Relaxed structures: P-4m2 CdZnTe2(001) [zincblende (100)] on F-43m ZnTe(100)

2 cells of CdZnTe2(001) on 2 of ZnTe(100), with [110] along [001]; the film is strained by −2.9% and −2.9% in the plane and +3.4% along its normal. The learned potential PET-MAD placed the film on the substrate, for up to three pairs of terminations. DFT then relaxed up to 6 Å on each side of the interface, with the rest of the substrate held and the rest of the film rigid, and the same atoms of each slab alone.

The interface (8 Cd, 28 Te and 20 Zn atoms), relaxed in r2SCAN+rVV10:
56
Lattice="4.303 4.303 0 -4.303 4.303 0 0 0 56" pbc="T T F"
Zn -0.003 0.005 7.115
Te 0.002 2.439 7.163
Te 0.004 6.177 7.159
Zn -2.15 2.154 8.754
Zn -2.147 6.455 8.752
Te -2.165 4.304 10.29
Te 2.165 4.303 10.29
Zn 0 0 11.815
Zn 0 4.303 11.815
Te 0 2.151 13.336
Te 0 6.455 13.336
Zn -2.151 2.151 14.857
Zn 2.151 2.151 14.857
Te -2.151 4.303 16.379
Te 2.151 4.303 16.379
Zn 0 0 17.9
Zn 0 4.303 17.9
Te -0.003 2.15 19.419
Te -0.001 6.453 19.418
Zn -2.154 6.449 20.931
Zn 2.149 6.449 20.931
Te -2.156 4.296 22.449
Te 2.147 4.297 22.449
Zn -0.004 4.295 23.963
Zn -0.005 8.596 23.964
Te 0 2.143 25.47
Te 0 6.444 25.471
Cd -2.149 6.431 27.249
Cd 2.153 6.431 27.25
Te -2.162 4.28 29.032
Te 2.142 4.281 29.031
Zn -0.01 4.279 30.535
Zn -0.01 8.582 30.535
Te -0.01 2.127 32.048
Te -0.01 6.43 32.048
Cd -2.162 6.43 33.834
Cd 2.141 6.43 33.834
Te -2.162 4.279 35.62
Te 2.141 4.279 35.62
Zn -0.01 4.279 37.132
Zn -0.01 8.582 37.132
Te -0.01 2.127 38.645
Te -0.01 6.43 38.645
Cd -2.162 6.43 40.431
Cd 2.141 6.43 40.431
Te -2.162 4.279 42.217
Te 2.141 4.279 42.217
Zn -0.01 4.279 43.729
Zn -0.01 8.582 43.729
Te -0.01 2.139 45.229
Te -0.009 6.42 45.23
Cd -2.161 6.439 47.029
Cd 2.143 6.438 47.032
Te -2.451 4.286 48.865
Zn -0.014 4.29 48.885
Te 2.425 4.283 48.867

The strained slab of P-4m2 CdZnTe2(001) [zincblende (100)] alone (8 Cd, 16 Te and 8 Zn atoms), relaxed in r2SCAN+rVV10:
32
Lattice="4.303 4.303 0 -4.303 4.303 0 0 0 38.4" pbc="T T F"
Zn -0.007 8.585 7.441
Te -0.005 2.418 7.47
Te -0.004 6.145 7.468
Cd -2.155 6.429 9.298
Cd 2.147 6.43 9.3
Te -2.171 4.279 11.089
Te 2.152 4.278 11.089
Zn -0.01 4.279 12.601
Zn -0.01 8.582 12.601
Te -0.01 2.127 14.114
Te -0.01 6.43 14.114
Cd -2.162 6.43 15.899
Cd 2.141 6.43 15.899
Te -2.162 4.279 17.686
Te 2.141 4.279 17.686
Zn -0.01 4.279 19.198
Zn -0.01 8.582 19.198
Te -0.01 2.127 20.71
Te -0.01 6.43 20.71
Cd -2.162 6.43 22.496
Cd 2.141 6.43 22.496
Te -2.162 4.279 24.282
Te 2.141 4.279 24.282
Zn -0.01 4.279 25.795
Zn -0.01 8.582 25.795
Te -0.01 2.139 27.295
Te -0.009 6.42 27.295
Cd -2.161 6.439 29.094
Cd 2.143 6.438 29.097
Te -2.451 4.286 30.931
Te 2.425 4.283 30.933
Zn -0.014 4.29 30.95

The interface (8 Cd, 28 Te and 20 Zn atoms), relaxed in r2SCAN+rVV10:
56
Lattice="4.303 4.303 0 -4.303 4.303 0 0 0 60.48" pbc="T T F"
Te 0.006 6.438 7.832
Zn -1.569 6.461 9.759
Zn 1.576 6.464 9.764
Te -2.152 4.312 11.155
Te 2.153 4.307 11.153
Zn 0 0.021 12.694
Zn 0.001 4.281 12.691
Te 0 2.151 14.205
Te 0 6.455 14.205
Zn -2.151 2.151 15.726
Zn 2.151 2.151 15.726
Te -2.151 4.303 17.248
Te 2.151 4.303 17.248
Zn 0 0 18.769
Zn 0 4.303 18.769
Te 0 2.151 20.29
Te 0 6.455 20.29
Zn -2.139 6.451 21.794
Zn 2.129 6.45 21.825
Te -2.086 4.32 23.346
Te 2.214 4.277 23.346
Zn 0.107 0.54 24.77
Zn 0.107 3.747 24.772
Te -0.513 2.142 26.595
Zn 1.462 2.144 28.651
Te -2.556 4.033 29.175
Te 1.75 4.557 29.177
Cd -0.419 4.303 30.986
Cd 3.884 4.276 30.987
Te -0.38 2.138 32.768
Te -0.396 6.44 32.777
Zn 1.764 2.136 34.281
Zn 1.764 6.439 34.281
Te -2.539 4.288 35.793
Te 1.764 4.288 35.793
Cd -0.388 4.288 37.579
Cd 3.915 4.288 37.579
Te -0.388 2.136 39.365
Te -0.388 6.439 39.365
Zn 1.764 2.136 40.878
Zn 1.764 6.439 40.878
Te -2.539 4.288 42.39
Te 1.764 4.288 42.39
Cd -0.388 4.288 44.176
Cd 3.915 4.288 44.176
Te -0.388 2.136 45.962
Te -0.388 6.439 45.962
Zn 1.764 2.136 47.475
Zn 1.764 6.439 47.475
Te -2.538 4.277 48.975
Te 1.763 4.299 48.975
Cd -0.386 4.295 50.777
Cd 3.916 4.297 50.774
Te -0.104 2.141 52.613
Te -0.678 6.447 52.611
Zn 1.76 6.45 52.63
